Relaxed structures from a DFT study of Si substituting for Al at the coincidence interface of RuAl(110) with N-terminated TiN(111)

They can include metastable forms and reference structures, such as a clean host or a free molecule. Learned potentials proposed many of the starting structures, and made any amorphous part.

A slab (Al77N84Ru78SiTi63), relaxed in r2SCAN with the first 68 atoms held:
303
Lattice="-2.9827 8.4365 0 -17.8964 -4.2182 0 0 0 32.23" pbc="T T F"
Ti -1.321 0.802 12.336
Ti -6.276 -0.769 12.412
Ti -9.238 -0.168 12.442
Ti -15.205 1.019 12.412
Ti -4.257 1.421 12.355
Ti -18.213 1.636 12.414
Ti -8.235 4.855 12.425
Ti -11.225 5.445 12.398
Ti -3.301 6.458 12.401
Ti -11.24 -2.417 12.469
Ti -17.233 -1.185 12.519
Ti -12.188 0.432 12.473
Ti -7.21 2.055 12.483
Ti -10.185 2.658 12.524
Ti -13.209 3.204 12.53
Ti -16.2 3.789 12.487
Ti -5.223 4.242 12.515
Ti -19.212 4.401 12.464
Ti -6.272 7.06 12.455
Ti -14.247 -1.791 12.582
Ti -2.273 3.633 12.556
N -3.921 3.05 13.396
N -17.866 3.3 13.392
N -6.909 3.782 13.394
N -1.998 5.39 13.387
N -2.969 8.17 13.4
N -2.942 0.342 13.499
N -0.981 2.365 13.473
N -14.887 2.618 13.476
N -9.933 4.431 13.505
N -4.916 5.973 13.455
N -12.853 -2.908 13.636
N -15.898 -2.361 13.563
N -10.828 -0.698 13.597
N -16.986 0.495 13.564
N -5.899 0.877 13.577
N -8.864 1.602 13.601
N -11.845 2.06 13.577
N -12.892 4.904 13.593
N -7.933 -1.406 13.687
N -13.88 -0.031 13.684
N -7.905 6.545 13.69
Ru -12.301 -0.96 15.003
Ru -15.267 -0.964 15.062
Ru -9.402 -0.799 15.101
Ru -6.415 -0.804 15.058
Al -1.974 1.276 15.077
Ru -9.4 3.31 15.141
Ru -12.399 3.364 15.148
Al -10.833 5.459 15.139
Al -16.813 -3.007 15.232
Ru -18.279 -0.886 15.155
Al -13.861 1.266 15.199
Al -10.934 1.277 15.225
Ru -6.46 3.392 15.242
Ru -6.472 7.604 15.171
Al -13.825 -3.034 15.338
Al -16.813 1.253 15.299
Al -7.927 1.266 15.298
Al -4.974 1.277 15.258
Ru -18.278 3.332 15.291
Ru -3.528 3.348 15.3
Ru -15.349 3.351 15.258
Al -13.794 5.417 15.286
Al -1.943 5.439 15.27
Al -7.901 5.463 15.307
Al -4.966 5.511 15.307
Ru -3.383 7.598 15.253
N -15.862 -2.291 6.54
N -7.933 -1.292 6.54
N -2.956 0.321 6.5
N -16.857 0.518 6.537
N -5.947 0.921 6.52
N -8.925 1.518 6.549
N -0.954 2.533 6.512
N -3.948 3.134 6.51
N -17.85 3.334 6.533
N -6.937 3.728 6.522
N -9.92 4.326 6.54
N -1.95 5.341 6.512
N -4.942 5.941 6.506
N -7.933 6.54 6.517
N -2.943 8.157 6.505
N -12.888 -2.898 6.559
N -10.907 -0.689 6.559
N -13.879 -0.088 6.559
N -11.898 2.117 6.563
N -14.872 2.724 6.558
N -12.898 4.931 6.558
Ti -2.617 2.022 7.247
Ti -4.607 7.643 7.236
Ti -14.542 -3.408 7.304
Ti -17.524 -2.799 7.264
Ti -9.581 -1.805 7.301
Ti -12.555 -1.201 7.317
Ti -15.535 -0.594 7.299
Ti -4.616 -0.192 7.251
Ti -18.522 0.012 7.269
Ti -7.596 0.407 7.293
Ti -10.57 1.007 7.321
Ti -13.548 1.609 7.317
Ti -16.531 2.217 7.289
Ti -5.604 2.622 7.268
Ti -19.515 2.822 7.254
Ti -8.588 3.219 7.293
Ti -11.57 3.817 7.308
Ti -14.55 4.422 7.316
Ti -3.614 4.832 7.262
Ti -6.6 5.427 7.264
Ti -9.584 6.028 7.277
N -17.191 -1.181 8.83
N -6.275 -0.771 8.814
N -9.256 -0.168 8.843
N -1.297 0.831 8.791
N -4.285 1.433 8.797
N -18.181 1.627 8.824
N -7.264 2.036 8.829
N -2.278 3.647 8.799
N -16.194 3.843 8.845
N -5.275 4.248 8.796
N -19.182 4.445 8.815
N -8.261 4.843 8.814
N -11.241 5.444 8.837
N -3.276 6.45 8.796
N -6.273 7.054 8.795
N -11.236 -2.388 8.858
N -14.208 -1.79 8.858
N -12.23 0.42 8.86
N -15.201 1.017 8.852
N -10.243 2.634 8.852
N -13.215 3.235 8.858
Ti -2.967 0.285 9.872
Ti -16.839 0.489 9.937
Ti -5.959 0.9 9.931
Ti -0.97 2.509 9.912
Ti -3.957 3.105 9.932
Ti -17.835 3.294 9.937
Ti -6.926 3.719 9.95
Ti -9.91 4.327 9.944
Ti -1.953 5.312 9.922
Ti -4.971 5.922 9.925
Ti -7.962 6.53 9.937
Ti -2.923 8.119 9.873
Ti -12.879 -2.907 9.996
Ti -15.857 -2.313 9.977
Ti -7.938 -1.312 9.961
Ti -10.869 -0.714 9.984
Ti -13.839 -0.125 9.979
Ti -8.911 1.514 9.995
Ti -11.892 2.108 9.993
Ti -14.867 2.703 9.969
Ti -12.897 4.931 9.969
N -17.523 -2.856 11.131
N -2.616 1.968 11.119
N -19.529 2.787 11.119
N -3.614 4.775 11.132
N -6.596 5.405 11.148
N -4.628 7.589 11.108
N -9.574 -1.838 11.206
N -12.56 -1.253 11.249
N -15.541 -0.675 11.23
N -4.615 -0.252 11.157
N -18.524 -0.066 11.171
N -7.584 0.37 11.21
N -10.566 0.978 11.226
N -13.549 1.544 11.21
N -16.536 2.158 11.172
N -5.601 2.583 11.156
N -8.591 3.196 11.188
N -11.568 3.767 11.205
N -14.531 4.357 11.218
N -17.51 4.993 11.195
N -9.571 6.003 11.164
Ru -12.37 1.202 17.227
Ru -0.471 1.228 17.235
Ru -9.419 5.466 17.228
Ru -15.367 -2.991 17.287
Al -16.831 -0.887 17.312
Al -13.864 -0.892 17.309
Al -10.889 -0.876 17.329
Al -7.873 -0.869 17.346
Al -4.926 -0.863 17.34
Ru -18.329 1.23 17.277
Ru -15.32 1.2 17.251
Ru -9.406 1.204 17.278
Ru -6.418 1.232 17.292
Ru -3.415 1.258 17.251
Al -13.822 3.342 17.313
Al -10.876 3.335 17.273
Al -7.935 3.34 17.342
Al -1.893 3.35 17.335
Ru -3.436 5.449 17.286
Ru -15.323 5.47 17.3
Ru -12.341 5.483 17.255
Ru -6.437 5.461 17.319
Al -4.968 7.563 17.326
Al -19.858 3.337 17.373
Al -16.82 3.34 17.383
Al -4.946 3.352 17.416
Al -16.866 -2.988 19.394
Al -13.863 -2.989 19.412
Ru -18.332 -0.876 19.417
Ru -15.354 -0.879 19.404
Ru -12.373 -0.877 19.413
Ru -9.391 -0.878 19.426
Ru -6.407 -0.872 19.427
Al -16.836 1.236 19.395
Al -13.853 1.232 19.397
Al -10.889 1.229 19.4
Al -7.911 1.23 19.419
Al -4.907 1.24 19.407
Al -1.935 1.236 19.391
Ru -18.343 3.347 19.431
Ru -15.335 3.343 19.413
Ru -12.359 3.338 19.383
Ru -9.405 3.338 19.4
Ru -6.43 3.336 19.446
Ru -3.414 3.342 19.439
Al -13.841 5.449 19.415
Al -4.924 5.448 19.419
Al -10.875 5.452 19.404
Al -7.927 5.451 19.409
Al -1.933 5.456 19.413
Ru -6.415 7.566 19.428
Ru -3.444 7.565 19.426
Ru -15.358 -2.984 21.529
Al -16.841 -0.876 21.526
Al -13.866 -0.877 21.523
Al -10.883 -0.882 21.528
Al -7.902 -0.875 21.533
Al -4.92 -0.873 21.537
Ru -18.331 1.233 21.529
Ru -15.356 1.235 21.522
Ru -12.368 1.23 21.525
Ru -9.398 1.228 21.534
Ru -6.41 1.232 21.537
Ru -3.423 1.238 21.533
Ru -0.445 1.236 21.528
Al -19.836 3.342 21.521
Al -16.844 3.343 21.507
Al -13.85 3.339 21.504
Al -10.882 3.339 21.506
Al -7.917 3.34 21.527
Al -4.919 3.343 21.529
Al -1.927 3.346 21.533
Ru -15.355 5.449 21.528
Ru -12.364 5.447 21.53
Ru -9.396 5.453 21.539
Ru -6.417 5.451 21.534
Ru -3.429 5.452 21.534
Al -4.922 7.561 21.533
Al -16.844 -2.982 23.634
Al -13.861 -2.986 23.639
Ru -18.333 -0.874 23.624
Ru -15.352 -0.873 23.627
Ru -12.375 -0.879 23.632
Ru -9.395 -0.881 23.632
Ru -6.413 -0.876 23.631
Al -16.838 1.236 23.642
Al -13.862 1.217 23.607
Al -10.889 1.231 23.646
Al -7.908 1.229 23.638
Al -4.919 1.232 23.64
Al -1.931 1.236 23.64
Ru -18.336 3.343 23.607
Ru -15.34 3.342 23.616
Ru -12.385 3.34 23.619
Ru -9.398 3.339 23.614
Ru -6.413 3.339 23.623
Ru -3.427 3.344 23.624
Al -13.864 5.464 23.61
Al -7.904 5.451 23.643
Al -4.921 5.452 23.636
Al -1.931 5.452 23.632
Ru -6.409 7.563 23.627
Ru -3.424 7.562 23.621
Al -10.888 5.447 23.653
Si -13.864 3.342 25.571
Ru -18.326 -2.971 25.727
Ru -15.356 -2.972 25.727
Al -13.85 -0.873 25.708
Al -10.902 -0.881 25.711
Al -7.921 -0.912 25.716
Al -4.914 -0.879 25.712
Al -16.826 -0.839 25.711
Ru -18.342 1.233 25.727
Ru -9.394 1.217 25.735
Ru -6.419 1.218 25.728
Ru -3.425 1.233 25.732
Ru -15.306 1.32 25.723
Ru -12.411 1.31 25.727
Al -19.83 3.345 25.699
Al -16.891 3.342 25.7
Al -10.842 3.341 25.707
Al -7.902 3.336 25.704
Al -4.924 3.334 25.709
Al -1.935 3.342 25.707
Ru -15.322 5.37 25.723
Ru -12.425 5.368 25.729
Ru -6.406 5.448 25.73
Ru -3.426 5.449 25.724
Ru -9.389 5.45 25.738
Al -4.909 7.566 25.709

A slab (Al77N84Ru78SiTi63), relaxed in r2SCAN with the first 68 atoms held:
303
Lattice="-2.9827 8.4365 0 -17.8964 -4.2182 0 0 0 32.23" pbc="T T F"
Ti -1.321 0.802 12.336
Ti -6.276 -0.769 12.412
Ti -9.238 -0.168 12.442
Ti -15.205 1.019 12.412
Ti -4.257 1.421 12.355
Ti -18.213 1.636 12.414
Ti -8.235 4.855 12.425
Ti -11.225 5.445 12.398
Ti -3.301 6.458 12.401
Ti -11.24 -2.417 12.469
Ti -17.233 -1.185 12.519
Ti -12.188 0.432 12.473
Ti -7.21 2.055 12.483
Ti -10.185 2.658 12.524
Ti -13.209 3.204 12.53
Ti -16.2 3.789 12.487
Ti -5.223 4.242 12.515
Ti -19.212 4.401 12.464
Ti -6.272 7.06 12.455
Ti -14.247 -1.791 12.582
Ti -2.273 3.633 12.556
N -3.921 3.05 13.396
N -17.866 3.3 13.392
N -6.909 3.782 13.394
N -1.998 5.39 13.387
N -2.969 8.17 13.4
N -2.942 0.342 13.499
N -0.981 2.365 13.473
N -14.887 2.618 13.476
N -9.933 4.431 13.505
N -4.916 5.973 13.455
N -12.853 -2.908 13.636
N -15.898 -2.361 13.563
N -10.828 -0.698 13.597
N -16.986 0.495 13.564
N -5.899 0.877 13.577
N -8.864 1.602 13.601
N -11.845 2.06 13.577
N -12.892 4.904 13.593
N -7.933 -1.406 13.687
N -13.88 -0.031 13.684
N -7.905 6.545 13.69
Ru -12.301 -0.96 15.003
Ru -15.267 -0.964 15.062
Ru -9.402 -0.799 15.101
Ru -6.415 -0.804 15.058
Al -1.974 1.276 15.077
Ru -9.4 3.31 15.141
Ru -12.399 3.364 15.148
Al -10.833 5.459 15.139
Al -16.813 -3.007 15.232
Ru -18.279 -0.886 15.155
Al -13.861 1.266 15.199
Al -10.934 1.277 15.225
Ru -6.46 3.392 15.242
Ru -6.472 7.604 15.171
Al -13.825 -3.034 15.338
Al -16.813 1.253 15.299
Al -7.927 1.266 15.298
Al -4.974 1.277 15.258
Ru -18.278 3.332 15.291
Ru -3.528 3.348 15.3
Ru -15.349 3.351 15.258
Al -13.794 5.417 15.286
Al -1.943 5.439 15.27
Al -7.901 5.463 15.307
Al -4.966 5.511 15.307
Ru -3.383 7.598 15.253
N -15.862 -2.291 6.54
N -7.932 -1.292 6.54
N -2.956 0.321 6.5
N -16.857 0.518 6.537
N -5.947 0.921 6.52
N -8.925 1.518 6.549
N -0.954 2.533 6.512
N -3.948 3.134 6.51
N -17.85 3.334 6.534
N -6.937 3.728 6.522
N -9.92 4.326 6.541
N -1.95 5.341 6.513
N -4.942 5.941 6.506
N -7.933 6.54 6.517
N -2.943 8.157 6.505
N -12.888 -2.898 6.559
N -10.907 -0.689 6.559
N -13.879 -0.088 6.559
N -11.898 2.117 6.563
N -14.872 2.724 6.558
N -12.898 4.931 6.558
Ti -2.617 2.022 7.247
Ti -4.607 7.643 7.237
Ti -14.542 -3.408 7.305
Ti -17.524 -2.799 7.264
Ti -9.581 -1.805 7.302
Ti -12.555 -1.201 7.317
Ti -15.535 -0.594 7.3
Ti -4.616 -0.192 7.251
Ti -18.522 0.012 7.269
Ti -7.596 0.407 7.293
Ti -10.57 1.007 7.322
Ti -13.549 1.609 7.317
Ti -16.531 2.217 7.289
Ti -5.604 2.622 7.268
Ti -19.515 2.822 7.255
Ti -8.588 3.219 7.293
Ti -11.57 3.817 7.309
Ti -14.55 4.422 7.316
Ti -3.614 4.832 7.263
Ti -6.6 5.427 7.264
Ti -9.584 6.028 7.278
N -17.191 -1.181 8.83
N -6.275 -0.771 8.814
N -9.256 -0.168 8.844
N -1.297 0.831 8.791
N -4.285 1.433 8.798
N -18.181 1.627 8.824
N -7.264 2.036 8.829
N -2.278 3.647 8.799
N -16.194 3.843 8.845
N -5.275 4.248 8.796
N -19.182 4.446 8.815
N -8.261 4.843 8.814
N -11.241 5.444 8.837
N -3.276 6.45 8.797
N -6.273 7.054 8.795
N -11.236 -2.388 8.858
N -14.208 -1.79 8.858
N -12.23 0.42 8.86
N -15.201 1.017 8.852
N -10.243 2.634 8.852
N -13.215 3.235 8.858
Ti -2.967 0.285 9.872
Ti -16.839 0.489 9.937
Ti -5.959 0.9 9.931
Ti -0.97 2.509 9.912
Ti -3.957 3.105 9.932
Ti -17.835 3.294 9.937
Ti -6.926 3.719 9.95
Ti -9.91 4.327 9.944
Ti -1.953 5.312 9.922
Ti -4.971 5.922 9.925
Ti -7.962 6.53 9.937
Ti -2.923 8.119 9.873
Ti -12.879 -2.907 9.996
Ti -15.857 -2.313 9.977
Ti -7.938 -1.312 9.961
Ti -10.869 -0.714 9.984
Ti -13.839 -0.125 9.979
Ti -8.911 1.514 9.995
Ti -11.892 2.108 9.993
Ti -14.867 2.703 9.969
Ti -12.897 4.931 9.969
N -17.523 -2.856 11.131
N -2.616 1.968 11.119
N -19.529 2.787 11.119
N -3.614 4.775 11.132
N -6.596 5.405 11.148
N -4.628 7.589 11.108
N -9.574 -1.838 11.206
N -12.56 -1.253 11.249
N -15.541 -0.675 11.231
N -4.615 -0.252 11.157
N -18.524 -0.066 11.171
N -7.584 0.37 11.21
N -10.566 0.978 11.226
N -13.549 1.544 11.21
N -16.536 2.158 11.172
N -5.601 2.583 11.156
N -8.591 3.196 11.188
N -11.568 3.767 11.205
N -14.531 4.357 11.218
N -17.51 4.993 11.195
N -9.571 6.003 11.164
Ru -12.37 1.203 17.229
Ru -0.471 1.228 17.235
Ru -3.414 1.259 17.25
Ru -9.419 5.466 17.227
Ru -15.367 -2.992 17.287
Al -16.83 -0.887 17.311
Al -13.865 -0.891 17.307
Al -10.889 -0.875 17.329
Al -7.872 -0.869 17.343
Al -4.926 -0.863 17.34
Ru -18.328 1.23 17.277
Ru -15.319 1.201 17.252
Ru -9.406 1.205 17.279
Ru -6.418 1.232 17.292
Al -13.823 3.343 17.313
Al -10.877 3.335 17.274
Al -7.935 3.339 17.341
Al -1.893 3.35 17.334
Ru -3.436 5.449 17.285
Ru -15.323 5.472 17.3
Ru -12.341 5.484 17.255
Ru -6.436 5.462 17.318
Al -4.967 7.564 17.326
Al -19.856 3.337 17.374
Al -16.818 3.34 17.385
Al -4.946 3.352 17.416
Al -16.866 -2.988 19.392
Al -13.86 -2.988 19.412
Ru -18.332 -0.876 19.416
Ru -15.353 -0.879 19.404
Ru -12.376 -0.872 19.411
Ru -9.387 -0.873 19.424
Ru -6.408 -0.871 19.426
Al -16.835 1.237 19.393
Al -13.848 1.233 19.401
Al -10.89 1.229 19.406
Al -7.916 1.232 19.423
Al -4.906 1.24 19.403
Al -1.936 1.236 19.391
Ru -18.34 3.348 19.434
Ru -15.333 3.344 19.418
Ru -12.362 3.336 19.386
Ru -9.404 3.335 19.401
Ru -6.431 3.337 19.446
Ru -3.414 3.342 19.438
Al -4.924 5.448 19.418
Al -13.839 5.452 19.413
Al -10.877 5.453 19.404
Al -7.927 5.451 19.407
Al -1.932 5.456 19.411
Ru -6.414 7.565 19.426
Ru -3.443 7.565 19.426
Ru -15.357 -2.987 21.524
Al -16.84 -0.877 21.523
Al -13.86 -0.876 21.52
Al -10.883 -0.903 21.495
Al -7.906 -0.871 21.53
Al -4.92 -0.87 21.533
Ru -18.331 1.234 21.526
Ru -15.348 1.231 21.515
Ru -6.412 1.235 21.527
Ru -3.424 1.239 21.531
Ru -0.444 1.235 21.525
Al -19.835 3.34 21.523
Al -16.837 3.34 21.518
Al -13.845 3.336 21.514
Al -7.923 3.34 21.53
Al -4.921 3.344 21.528
Al -1.927 3.346 21.531
Al -10.886 3.366 21.488
Ru -15.35 5.449 21.531
Ru -12.369 5.451 21.537
Ru -9.395 5.455 21.537
Ru -6.418 5.452 21.531
Ru -3.428 5.452 21.531
Al -4.922 7.562 21.532
Ru -12.341 1.23 21.567
Ru -9.427 1.232 21.572
Al -16.848 -2.986 23.631
Al -13.856 -2.976 23.623
Ru -18.334 -0.874 23.619
Ru -15.349 -0.884 23.617
Ru -6.416 -0.883 23.625
Ru -12.343 -0.836 23.61
Ru -9.422 -0.834 23.617
Al -16.835 1.234 23.631
Al -13.906 1.232 23.623
Si -10.885 1.232 23.603
Al -7.86 1.234 23.629
Al -4.925 1.234 23.638
Al -1.932 1.235 23.635
Ru -18.333 3.343 23.613
Ru -12.343 3.3 23.611
Ru -9.428 3.299 23.614
Ru -3.428 3.343 23.622
Ru -15.345 3.351 23.613
Ru -6.417 3.35 23.622
Al -7.911 5.443 23.634
Al -13.854 5.451 23.635
Al -10.891 5.452 23.641
Al -4.92 5.454 23.634
Al -1.931 5.452 23.628
Ru -6.411 7.563 23.623
Ru -3.424 7.561 23.622
Ru -12.309 1.237 25.643
Ru -9.46 1.229 25.646
Ru -15.346 -2.982 25.717
Al -16.842 -0.876 25.704
Al -13.846 -0.862 25.695
Al -10.894 -0.93 25.725
Al -7.915 -0.866 25.707
Al -4.914 -0.867 25.706
Ru -18.335 1.233 25.719
Ru -15.347 1.236 25.73
Ru -6.414 1.236 25.735
Ru -3.424 1.237 25.725
Ru -0.443 1.232 25.728
Al -19.824 3.346 25.702
Al -16.848 3.333 25.696
Al -13.85 3.336 25.699
Al -7.922 3.329 25.699
Al -4.919 3.345 25.707
Al -1.931 3.344 25.702
Al -10.878 3.397 25.726
Ru -15.369 5.44 25.717
Ru -6.417 5.445 25.724
Ru -12.375 5.454 25.727
Ru -9.383 5.462 25.726
Ru -3.421 5.453 25.724
Al -4.92 7.555 25.707
